Relaxed surfaces of BaRu3O9 (P21/m)

Miller indices refer to the conventional cell with roughly a = 5.7 Å, b = 7.6 Å, c = 8.0 Å, beta = 94.0°. A slab's termination, or an adsorbate's site, needn't be the most stable one. Unless it was free, the lattice is the bulk crystal's, which may come from another functional.

A (111) slab (12 Ba, 108 O and 36 Ru atoms), relaxed in r2SCAN with the first 58 atoms held:
156
Lattice="9.4324 0 0 -1.9347 18.5137 0 0 0 27.6677" pbc="T T F"
O 2.498 6.976 11.721
O 6.247 16.233 11.721
Ru 3.277 8.763 11.923
Ru 7.026 18.02 11.923
O 2.899 2.182 12.034
O 6.648 11.438 12.034
O 0.307 1.293 12.125
O 7.077 7.445 12.138
O 4.056 10.55 12.125
O 1.394 16.701 12.138
Ru 1.585 5.54 12.581
Ru 5.333 14.796 12.581
O 0.874 3.73 12.918
O 4.623 12.987 12.918
Ba 7.754 4.081 13.028
Ba 2.07 13.337 13.028
O 5.281 3.183 13.055
O 4.649 8.096 13.05
O -0.403 12.44 13.055
O -1.034 17.353 13.05
Ru 4.269 1.495 13.201
Ru 8.018 10.752 13.201
O 3.246 4.997 13.284
O 6.995 14.254 13.284
O 2.173 8.99 13.42
O 5.922 18.247 13.42
O 5.742 5.663 13.781
Ru 6.287 7.544 13.834
O 0.058 14.919 13.781
Ru 0.603 16.801 13.834
O 3.083 0.169 13.887
O 6.831 9.426 13.887
O 0.968 6.099 14.248
O 4.717 15.356 14.248
O 5.578 0.834 14.384
O -0.105 10.091 14.384
Ru 4.555 4.337 14.467
Ru -1.129 13.594 14.467
Ba 1.071 1.751 14.64
O 3.543 2.649 14.612
O 7.924 6.992 14.617
Ba 4.819 11.008 14.64
O 7.292 11.906 14.612
O 2.24 16.249 14.617
O 7.951 2.102 14.75
O 2.267 11.359 14.75
Ru 7.24 0.292 15.086
Ru 1.556 9.549 15.086
O 8.517 4.539 15.543
O 5.496 7.644 15.53
O 2.833 13.796 15.543
O -0.188 16.901 15.53
O 5.925 3.65 15.634
O 0.241 12.907 15.634
Ru -0.136 6.325 15.745
Ru 3.613 15.582 15.745
O 0.643 8.112 15.946
O 4.392 17.369 15.946
O 6.714 11.577 6.956
O 7.568 3.969 7.8
O 1.852 13.161 7.797
O 5.577 9.083 7.918
Ru 6.487 10.646 8.338
O 0.864 9.564 8.386
O 6.743 0.339 8.465
O 4.369 6.175 8.656
O -1.449 15.299 8.675
Ba 1.721 6.957 9.104
Ru 5.266 7.622 9.066
Ba 5.483 16.235 9.095
O 1.3 16.673 9.128
O 7.03 7.444 9.213
Ru -0.452 16.656 9.207
O 4.353 1.335 9.329
O -0.503 5.608 9.412
O 7.922 10.494 9.367
Ru 2.109 13.249 9.438
O 3.244 14.838 9.396
Ru 7.784 3.993 9.45
O 5.303 11.376 9.484
O 1.726 2.424 9.647
Ru 5.889 0.82 9.914
O 6.428 2.701 9.921
O 0.723 11.918 9.935
Ru 0.391 10.033 10.022
O 4.204 8.509 10.192
O 3.512 17.394 10.183
O -0.17 8.115 10.321
O -1.358 17.717 10.288
O 8.871 3.175 10.611
O 6.856 5.157 10.597
O 3.204 12.415 10.591
O 1.203 14.406 10.602
Ba 4.361 4.025 10.661
Ru 8.099 6.781 10.741
O 2.01 9.517 10.729
Ru 2.403 16.05 10.713
O 7.704 0.176 10.809
Ba -1.261 13.466 10.795
O 1.865 4.601 10.911
O 5.636 13.811 10.884
Ru 1.241 2.666 11.268
Ru 5.004 11.984 11.317
O 5.258 0.91 11.742
O -0.466 10.204 11.751
O -0.179 6.039 12.024
O 3.594 15.32 11.97
O 7.069 18.307 15.644
O 3.295 9.025 15.699
O 3.567 4.925 15.928
O 7.355 14.141 15.917
Ru 7.584 3.165 16.4
Ru 1.886 12.361 16.35
O 6.959 1.231 16.757
O 1.254 10.534 16.784
O 1.119 5.656 16.858
Ba 8.15 10.881 16.874
O 4.88 14.828 16.938
Ru -1.209 17.564 16.926
Ba 4.464 1.804 17.004
Ru 4.487 8.296 16.955
O 1.968 0.674 17.07
O -0.045 2.657 17.057
O 5.686 9.94 17.066
O 3.685 11.93 17.077
O 7.058 16.232 17.346
O 8.246 6.629 17.38
O 3.379 6.952 17.488
O 2.685 15.835 17.475
Ru 6.498 14.313 17.646
O 2.398 3.13 17.742
O 6.166 12.428 17.733
Ru 2.937 5.01 17.753
O 7.099 3.408 18.021
Ru 1.042 1.839 18.217
Ru 4.78 11.097 18.23
O 1.585 12.969 18.183
O 9.329 0.225 18.257
O 4.471 4.496 18.347
O 3.645 9.508 18.273
O -1.034 13.851 18.303
O 5.59 7.674 18.542
Ru 7.341 7.691 18.46
O -0.14 16.9 18.454
Ba 1.407 8.111 18.572
Ru 1.624 16.722 18.602
Ba 5.168 17.391 18.563
O 8.339 9.047 18.993
O 2.52 18.169 19.012
O 2.077 5.491 19.198
Ru 0.402 13.698 19.33
O 6.023 14.783 19.281
O 1.312 15.26 19.751
O 1.26 1.863 19.867
O 5.036 11.186 19.871
O 0.176 12.766 20.712
